Relaxed structures: amorphous Ge28Ga23Se35Te14

A learned potential made each cell by melting and quenching, and DFT then relaxed it at 0 K.

A cell of the glass, with its volume free (Ga22Ge27Se34Te14), relaxed in r2SCAN+rVV10:
97
Lattice="13.9037 0 0 0 13.9037 0 0 0 13.9037" pbc="T T T"
Te 2.679 3.346 0.186
Se 3.812 12.828 0.228
Ga 10.807 7.439 0.453
Ga 2.057 8.73 0.482
Ga 1.459 12.172 0.471
Ge 9.608 1.464 0.619
Se 0.494 0.447 0.652
Se 7.118 11.663 0.708
Se 6.997 3.99 1.038
Se 8.417 7.628 0.978
Ge 13.581 5.832 1.07
Ga 4.951 10.784 1.056
Ge 7.112 1.402 1.279
Ge 8.816 10.115 1.326
Ge 10.702 3.45 1.648
Te 10.624 13.262 1.845
Se 0.894 10.342 1.94
Ge 4.936 6.497 1.994
Ga 0.979 3.881 2.149
Ge 4.695 4.003 2.265
Se 12.341 7.672 2.334
Se 2.636 7.232 2.37
Ge 12.958 0.264 2.618
Ge 12.77 2.724 2.764
Ga 8.684 4.097 2.866
Ga 6.859 7.589 3.215
Se 4.705 10.342 3.375
Ga 2.545 9.382 3.601
Ge 8.695 9.28 3.695
Te 7.967 1.672 3.91
Se 2.294 4.338 4.14
Te 2.857 13.832 4.077
Ge 5.981 3.404 4.362
Ga 10.944 8.344 4.392
Ge 0.211 13.089 4.637
Te 7.93 5.734 4.714
Se 12.191 10.409 4.877
Se 8.348 11.348 4.987
Se 12.305 3.125 5.142
Ge 2.334 2.311 5.453
Se 1.526 8.362 5.5
Ge 13.489 5.365 5.645
Ga 0.011 1.371 5.891
Se 11.06 6.411 5.864
Ge 4.678 2.39 6.225
Ga 10.453 11.435 6.337
Se 10.897 13.773 6.261
Ga 3.525 12.641 6.39
Te 4.466 6.383 6.533
Ga 0.074 9.897 6.523
Se 4.564 10.4 6.652
Ga 7.037 10.475 6.915
Se 7.875 8.329 7.503
Se 7.902 3.961 7.63
Ge 5.489 4.223 7.609
Te 1.321 11.913 7.804
Te 4.663 0.502 8.051
Ga 11.749 6.864 8.119
Se 13.454 5.119 8.274
Se 13.897 1.255 8.392
Ga 11.7 0.139 8.47
Se 12.852 8.98 8.544
Ge 7.485 0.718 8.558
Ge 10.738 10.39 8.562
Ga 3.383 10.485 8.848
Te 7.798 11.963 8.825
Ga 3.736 6.831 8.932
Ga 12.83 3.099 9.594
Ga 8.228 5.241 9.583
Ga 9.026 8.902 9.555
Te 10.324 2.055 9.688
Se 2.445 8.549 9.805
Se 11.905 12.084 9.942
Se 10.185 6.692 9.966
Ge 5.23 4.128 10.052
Se 6.086 6.458 10.107
Te 2.682 4.717 10.228
Se 4.747 11.699 10.424
Ge 9.71 12.353 11.195
Se 2.418 0.78 11.273
Te 7.093 0.589 11.36
Se 7.824 9.485 11.615
Se 8.394 4.17 11.739
Ge 0.011 0.611 11.812
Se 13.749 3.122 11.773
Ge 3.008 12.481 11.785
Ge 9.74 0.8 12.067
Ge 6.222 3.076 12.142
Se 1.057 11.186 12.201
Ge 7.464 6.972 12.425
Ga 3.023 5.624 12.743
Se 11.6 8.913 12.652
Te 0.733 7.102 12.829
Ge 9.843 10.472 12.935
Se 4.147 9.212 13.246
Te 11.427 4.996 13.544
Ge 5.068 6.927 13.469

A cell of the glass, with its volume free (Ga24Ge29Se36Te14), relaxed in r2SCAN+rVV10:
103
Lattice="14.1108 0 0 0 14.1108 0 0 0 14.1108" pbc="T T T"
Ge 0.118 12.147 0.029
Ga 10.7 4.214 0.522
Ga 1.204 3.637 0.667
Ga 8.274 6.856 0.696
Ge 10.011 0.069 0.803
Ge 0.326 9.764 0.801
Ge 1.634 6.116 0.862
Ga 4.391 11.677 0.913
Ge 4.088 6.884 1.021
Se 10.624 6.601 1.205
Se 2.857 13.458 1.162
Ge 7.516 0.132 1.432
Se 3.43 9.595 1.624
Ga 11.268 12.251 1.844
Ga 13.474 1.095 1.906
Se 6.512 12.079 2.16
Te 11.073 2.15 2.292
Se 13.486 12.946 2.619
Te 7.099 7.978 2.674
Se 1.286 2.293 2.844
Ga 0.724 6.741 3.017
Te 4.232 4.851 3.066
Te 8.283 3.973 3.199
Ga 7.169 1.596 3.366
Te 10.178 10.515 3.365
Te 0.062 9.272 3.459
Se 12.985 5.456 3.938
Ge 6.512 5.811 3.924
Ga 2.669 9.753 3.935
Se 4.911 1.231 4.129
Ga 0.16 3.435 4.586
Ge 2.598 6.327 4.571
Ge 5.722 12.85 4.6
Te 3.003 12.277 4.673
Te 8.929 0.311 5.02
Ga 9.155 11.741 5.328
Se 3.727 8.209 5.46
Se 9.109 6.328 5.934
Se 7.212 10.342 5.862
Se 12.938 2.076 5.972
Ge 9.706 3.947 6.097
Ge 13.597 5.89 6.334
Ge 6.555 6.496 6.323
Te 1.844 4.506 6.352
Se 11.937 8.938 6.423
Ga 5.479 1.373 6.529
Se 5.964 4.037 6.931
Te 13.966 12.369 6.869
Ge 12.043 4.097 6.979
Ge 0.089 8.214 7.132
Ga 2.39 12.609 7.283
Ge 7.64 0.413 7.413
Ge 10.131 7.854 7.544
Se 3.218 0.928 7.654
Ga 8.671 9.804 7.74
Se 10.037 11.864 7.72
Ge 8.477 2.789 7.966
Ge 6.149 11.975 8.14
Ge 12.277 10.946 8.692
Ge 13.003 0.474 8.838
Se 3.644 11.174 8.801
Se 10.542 1.54 8.901
Se 3.263 6.281 8.922
Ga 5.16 4.889 9.016
Ga 11.977 3.509 9.286
Se 6.984 9.865 9.505
Te 13.755 6.949 9.591
Ga 11.083 7.189 9.648
Ga 4.216 0.87 9.845
Se 7.197 6.002 9.916
Se 6.309 13.787 10.05
Ge 8.421 3.827 10.378
Se 13.806 2.526 10.462
Ge 3.672 8.011 10.625
Ge 9.599 13.788 10.635
Se 4.998 3.061 10.663
Se 10.606 5.004 10.66
Se 10.773 9.227 10.874
Te 12.151 12.943 10.867
Ga 3.029 11.795 11.097
Ga 8.533 9.785 11.382
Te 0.686 10.752 11.398
Se 2.615 0.101 11.463
Ge 1.225 8.171 11.462
Ge 2.891 4.066 11.675
Ga 6.489 6.283 12.192
Ga 6.52 12.725 12.213
Ga 12.412 2.181 12.449
Se 4.083 6.252 12.436
Se 4.827 11.045 12.631
Ge 10.067 1.162 12.675
Se 8.674 11.841 12.651
Ge 9.028 3.469 12.943
Ge 11.923 6.802 13.035
Se 7.336 8.373 13.051
Se 6.291 0.713 13.454
Se 12.847 4.461 13.504
Ga 3.779 0.717 13.605
Ge 0.178 7.581 13.677
Se 0.222 1.422 13.786
Se 3.551 3.08 13.951
Se 7.09 4.776 13.996
Te 11.91 10.525 14.066

A cell of the glass, with its volume free (Ga22Ge27Se34Te14), relaxed in r2SCAN+rVV10:
97
Lattice="13.9175 0 0 0 13.9175 0 0 0 13.9175" pbc="T T T"
Ge 13.357 10.977 0.33
Ge 3.243 13.787 0.446
Ge 1.724 3.354 0.872
Ge 6.33 7.622 0.885
Ge 1.028 0.974 0.997
Ga 9.005 10.696 1.001
Ge 9.473 4.734 1.11
Te 3.459 6.998 1.512
Ge 5.462 2.559 1.76
Se 1.522 10.759 1.893
Se 6.838 11.111 1.993
Se 10.857 9.708 2.062
Ge 7.878 3.094 2.461
Te 8.799 0.596 2.612
Te 4.504 0.155 2.816
Se 7.481 7.304 2.987
Ga 2.556 8.932 3.129
Ge 1.925 4.385 3.195
Ga 0.166 1.055 3.331
Te 4.616 4.401 3.559
Se 12.006 2.48 3.733
Te 11.325 6.359 3.833
Ga 6.851 9.422 3.755
Ge 6.824 12.993 3.834
Se 2.058 2.129 4.306
Ge 11.046 10.325 4.332
Se 0.143 12.774 4.432
Se 4.515 9.915 4.532
Ga 10.535 0.719 4.594
Te 7.751 4.282 4.917
Se 0.98 8.583 5.027
Ga 12.39 8.354 5.078
Ge 11.754 12.56 5.078
Ge 5.702 2.466 5.246
Ga 12.259 4.451 5.249
Se 8.729 10.507 5.156
Ge 2.096 6.256 5.281
Se 0.288 5.064 6.519
Se 3.425 13.609 6.593
Se 9.203 0.932 6.66
Ge 1.838 2.976 6.689
Se 5.277 6.794 6.698
Ga 1.076 13.395 6.732
Ga 4.659 9.177 6.9
Ga 8.916 3.33 6.984
Se 8.674 7.177 7.045
Se 0.021 1.523 7.341
Ga 8.581 9.582 7.444
Se 11.111 4.199 7.526
Ge 3.226 5.608 7.515
Ge 11.872 12.382 7.562
Se 12.281 8.334 7.671
Ge 5.226 2.957 7.776
Te 6.405 10.775 7.911
Se 0.153 11.706 8.111
Ge 11.286 0.875 8.199
Ga 10.689 6.55 8.213
Ge 10.803 10.258 8.248
Se 6.146 0.653 8.295
Se 2.758 9.598 8.259
Ga 6.871 6.309 8.424
Se 7.34 3.967 8.876
Ge 4.118 13.069 8.912
Ge 3.11 3.295 9.087
Ge 2.724 7.414 9.154
Te 13.053 3.438 10.329
Se 0.527 7.325 10.293
Ga 7.269 0.452 10.391
Te 2.614 0.913 10.493
Se 6.373 7.567 10.47
Te 9.907 0.689 10.568
Se 11.365 10.626 10.645
Te 10.497 6.297 10.922
Te 6.909 11.826 11.141
Ge 3.269 4.542 11.225
Ge 4.088 6.836 11.176
Ga 0.853 4.987 11.414
Ga 9.517 12.129 11.369
Ga 8.094 6.781 12.052
Ga 10.936 8.667 12.074
Se 0.939 11.179 12.091
Ga 1.049 8.752 12.217
Se 6.621 1.61 12.416
Ga 4.155 1.277 12.583
Ga 12.336 2.967 12.793
Se 8.734 9.037 13.023
Ge 3.27 8.187 13.065
Se 4.599 10.128 13.149
Se 9.964 3.186 13.225
Te 12.966 0.462 13.361
Se 3.811 3.612 13.424
Ge 6.963 13.218 13.577
Se 9.59 12.725 13.722
Se 13.888 4.711 13.791
Se 7.195 5.389 13.773
Te 12.914 8.251 13.784
Ga 2.751 11.48 13.777

A cell of the glass, with its volume free (Ga24Ge29Se36Te14), relaxed in r2SCAN+rVV10:
103
Lattice="14.0282 0 0 0 14.0282 0 0 0 14.0282" pbc="T T T"
Ga 10.253 5.531 0.231
Ga 6.494 9.331 0.469
Se 0.622 1.604 0.916
Ga 4.853 5.395 0.911
Ge 4.579 7.822 0.931
Ge 0.649 12.348 0.918
Ga 5.603 12.835 1.011
Te 0.505 9.626 1.209
Se 11.487 3.81 1.55
Te 11.08 7.605 1.609
Se 1.006 6.034 1.899
Se 3.843 11.472 1.931
Ge 11.176 13.891 2.319
Ga 12.73 5.749 2.425
Ge 13.673 0.058 2.469
Te 10.781 11.238 2.507
Se 7.152 13.612 2.849
Se 7.28 9.561 2.9
Se 5.055 4.249 3.061
Ge 7.807 6.531 3.282
Se 3.946 7.976 3.347
Ga 5.012 10.174 3.538
Ga 8.412 11.601 3.601
Se 3.48 0.615 3.696
Te 8.627 3.838 3.989
Ge 13.951 9.248 4.086
Te 0.987 3.537 4.269
Ga 3.481 2.861 4.427
Ge 5.501 6.24 4.494
Ga 11.447 8.229 4.512
Ga 5.429 13.674 4.615
Ge 10.798 0.185 4.73
Ge 0.012 1.128 4.767
Te 0.638 11.69 4.793
Se 11.856 2.369 4.91
Se 12.51 5.963 4.879
Se 9.045 7.508 5.237
Ga 10.193 5.376 5.384
Se 5.051 11.421 5.618
Se 1.285 8.138 5.805
Ge 11.713 11.742 5.809
Ga 8.775 0.193 6.071
Ge 6.87 3.526 6.105
Te 8.712 11.57 6.225
Se 6.507 0.987 6.411
Ge 4.008 6.171 6.614
Se 3.808 3.556 6.749
Ge 2.585 11.076 6.652
Se 11.527 9.26 6.755
Ge 1.375 4.446 6.912
Ga 0.249 0.223 7.115
Ga 11.645 2.555 7.326
Te 2.794 13.834 7.335
Ga 13.777 8.845 7.538
Se 10.52 4.702 7.725
Se 6.063 6.571 7.916
Ge 8.561 3.222 8.023
Se 12.663 12.667 8.142
Se 9.869 1.075 8.185
Te 13.931 2.467 8.517
Se 13.316 6.775 8.94
Se 2.787 8.69 9.121
Se 9.362 7.642 9.163
Ge 13.846 10.713 9.191
Ga 5.002 7.867 9.594
Se 6.339 10.019 9.649
Se 2.402 4.847 9.779
Ge 3.097 0.786 9.872
Ge 2.117 11.473 9.865
Ga 1.475 6.976 10.167
Se 5.248 13.361 10.245
Ge 8.031 3.779 10.347
Te 5.531 2.979 10.358
Ge 11.491 7.703 10.366
Ga 8.479 9.355 10.609
Se 9.96 11.314 10.658
Ge 12.144 10.069 10.993
Se 1.316 13.692 11.208
Ge 8.23 6.091 11.336
Ga 4.111 4.956 11.417
Ge 5.37 11.259 11.55
Te 10.894 5.41 11.641
Se 5.227 7.006 11.824
Ga 5.63 0.903 12.058
Ge 3.04 10.642 12.065
Te 11.208 1.597 12.238
Se 0.02 3.999 12.208
Ga 8.745 2.547 12.31
Se 0.979 7.509 12.471
Se 7.698 0.589 13.126
Te 8.681 8.463 13.112
Ge 9.462 11.203 13.217
Se 12.838 12.551 13.241
Ge 2.466 12.791 13.183
Ge 6.904 11.514 13.459
Se 3.371 4.089 13.576
Ge 12.032 10.211 13.611
Ga 1.211 5.388 13.655
Ga 2.683 8.861 13.73
Ga 12.921 2.811 13.878
Ge 10.595 13.573 13.884
Se 4.072 0.504 13.953
Te 7.791 4.58 13.966

A cell of the glass, with its volume free (Ga22Ge27Se34Te14), relaxed in r2SCAN+rVV10:
97
Lattice="13.7304 0 0 0 13.7304 0 0 0 13.7304" pbc="T T T"
Ga 0.487 13.066 0.016
Ga 2.176 3.471 0.065
Ge 6.997 5.881 0.062
Se 12.814 8.406 0.159
Te 3.077 8.733 0.153
Ga 12.48 4.162 0.775
Se 0.894 5.284 1.073
Ge 10.507 5.625 1.059
Te 8.389 4.034 1.619
Se 6.884 7.738 1.744
Ga 3.806 13.439 1.953
Se 12.833 2.083 2.081
Te 3.247 2.422 2.168
Ga 1.995 10.084 2.211
Se 1.377 12.452 2.217
Ga 4.468 7.809 2.258
Te 7.105 11.397 2.362
Ga 8.413 13.674 2.426
Se 10.49 9.232 2.638
Se 4.161 5.605 3.053
Ge 10.057 6.851 3.222
Se 10.644 13.273 3.245
Te 6.6 1.503 3.341
Se 0.625 8.422 3.515
Se 4.084 9.844 3.52
Ge 1.004 2.254 3.874
Ga 7.686 6.738 3.896
Ge 5.299 12.819 3.924
Ga 11.456 1.716 4.101
Ga 8.859 10.396 4.13
Se 0.231 4.676 4.333
Ga 12.172 9.148 4.457
Se 9.986 3.344 5.026
Ge 3.163 5.933 5.199
Se 7.53 8.748 5.343
Se 11.258 7.039 5.418
Ge 9.962 12.192 5.407
Ge 2.165 8.239 5.463
Ge 6.853 5.102 5.67
Te 3.871 2.076 5.83
Te 12.442 11.269 5.838
Se 12.808 1.18 6.037
Ge 6.602 2.567 6.142
Ge 8.373 0.453 6.187
Te 2.541 12.172 6.236
Ge 4.007 9.869 6.302
Se 5.193 6.7 6.604
Ge 0.423 4.686 6.679
Ga 9.238 7.729 6.796
Ga 11.129 2.561 7.017
Te 6.504 12.444 7.01
Ge 2.834 4.154 7.151
Te 0.433 7.34 7.328
Se 8.592 5.472 7.433
Ge 4.221 0.026 7.765
Se 12.217 4.456 8.233
Se 9.81 0.92 8.336
Ge 1.316 10.788 8.307
Se 9.06 9.343 8.512
Ge 4.362 5.551 8.664
Ge 11.22 11.497 8.785
Te 6.046 3.082 8.952
Se 1.605 2.42 9.068
Ge 2.482 7.14 9.084
Te 3.49 9.523 9.343
Ga 7.958 1.554 9.765
Se 12.747 13.417 9.818
Ga 7.788 5.063 9.887
Te 12.633 9.422 10.027
Ga 0.128 4.04 10.135
Ge 1.291 12.585 10.105
Ga 10.244 8.427 10.39
Se 6.386 6.914 10.607
Se 9.409 11.997 10.605
Se 10.167 6.065 10.708
Se 6.499 13.501 10.651
Ge 2.359 0.994 10.841
Ge 1.382 6.036 11.02
Se 8.985 3.144 11.288
Ge 7.7 10.347 11.378
Ga 4.668 0.928 11.762
Se 3.297 4.617 11.778
Ge 10.987 13.627 11.772
Te 12.491 2.805 12.085
Se 1.497 11.352 12.235
Ga 13.01 10.285 12.447
Ge 4.847 6.523 12.5
Se 9.502 9.154 12.64
Ge 0.991 1.575 12.804
Ga 9.177 6.705 12.892
Ge 6.937 12.383 12.884
Se 5.46 2.688 13.176
Ga 0.948 7.143 13.178
Ga 7.777 2.476 13.254
Se 4.498 12.682 13.327
Se 11.919 12.133 13.606
Se 8.716 0.289 13.712

A cell of the glass, with its volume free (Ga24Ge29Se36Te14), relaxed in r2SCAN+rVV10:
103
Lattice="14.1351 0 0 0 14.1351 0 0 0 14.1351" pbc="T T T"
Ge 12.004 2.228 0.12
Se 11.931 9.435 0.064
Ga 2.408 1.585 0.23
Se 10.939 13.43 0.161
Ga 9.309 5.988 0.312
Ge 5.735 11.728 0.419
Ga 8.77 0.523 0.537
Ga 3.669 7.926 0.509
Se 6.014 2.904 0.615
Ge 7.723 7.858 0.935
Se 9.686 2.652 1.204
Ga 12.914 4.347 1.198
Ga 0.027 9.738 1.21
Ga 11.123 11.381 1.371
Se 0.642 0.63 1.493
Ge 4.393 1.418 1.621
Se 11.444 6.406 1.561
Ga 6.871 10.011 1.868
Ge 5.326 13.293 2.244
Ga 2.47 4.508 2.322
Ge 7.747 13.653 2.523
Se 7.771 6.049 2.631
Te 3.891 6.709 2.852
Te 9 11.31 2.915
Se 0.082 8.011 3.033
Te 13.162 11.715 2.955
Se 2.493 10.82 3.184
Se 0.245 4.23 3.264
Ga 1.065 1.891 3.463
Ga 10.022 6.297 3.491
Se 3.518 2.629 3.606
Ga 2.285 8.564 3.924
Ge 4.433 11.91 4.112
Te 5.943 9.777 4.446
Se 10.04 4.141 4.616
Ge 13.169 9.622 4.709
Ge 10.977 13.825 4.736
Te 8.336 0.717 4.783
Te 10.609 8.499 4.937
Se 0.526 0.882 5.568
Ge 12.382 1.469 6.031
Se 13.252 5.855 5.985
Ge 8.11 10.967 5.976
Ge 4.181 13.535 5.954
Te 7.435 7.038 6.145
Se 2.697 8.071 6.261
Ge 6.736 13.173 6.282
Ga 11.78 3.889 6.384
Ga 8.439 4.658 6.438
Se 6.457 3.25 6.452
Se 10.909 12.06 6.5
Se 2.547 4.235 6.821
Ge 5.028 5.375 6.889
Ge 11.886 7.525 7.033
Ga 1.317 6.228 7.211
Se 0.342 10.721 7.466
Se 4.208 11.642 7.615
Ge 2.568 9.754 8.231
Se 10.073 4.3 8.284
Se 11.943 1.028 8.43
Se 3.912 1.524 8.359
Ga 8.072 7.848 8.494
Ga 13.261 8.891 8.468
Se 7.417 14.01 8.451
Ga 6.299 1.955 8.567
Se 7.669 10.263 8.6
Ge 11.895 12.766 8.58
Ge 10.255 6.705 8.696
Se 1.35 13.73 8.687
Ga 2.669 3.521 9.165
Se 0.289 3.366 9.501
Ga 5.415 5.181 9.453
Te 0.844 7.241 9.559
Ge 0.035 11.908 9.641
Ge 3.765 13.411 9.601
Ga 13.996 1.095 9.868
Ge 9.479 10.578 10.2
Ge 11.646 9.388 10.302
Se 10.099 12.978 10.301
Se 6.999 6.905 10.43
Se 6.789 3.264 10.529
Se 3.436 5.044 10.777
Ge 13.225 5.06 11.13
Te 10.938 7.064 11.239
Se 4.223 9.905 11.583
Ge 0.971 9.995 11.566
Te 11.109 3.297 11.895
Ga 6.183 8.619 11.91
Se 13.602 0.325 12.048
Ge 6.28 12.372 12.146
Ga 11.843 12.837 12.105
Te 3.539 0.681 12.197
Ge 12.696 10.548 12.163
Se 7.767 0.336 12.477
Ga 5.851 1.948 12.518
Te 8.23 10.36 12.531
Ge 8.79 3.827 13.261
Ge 0.258 5.161 13.51
Te 1.235 7.672 13.526
Se 5.786 6.988 13.713
Te 1.497 11.488 13.783
Ge 3.843 10.29 14.013
Se 2.471 4.1 14.055
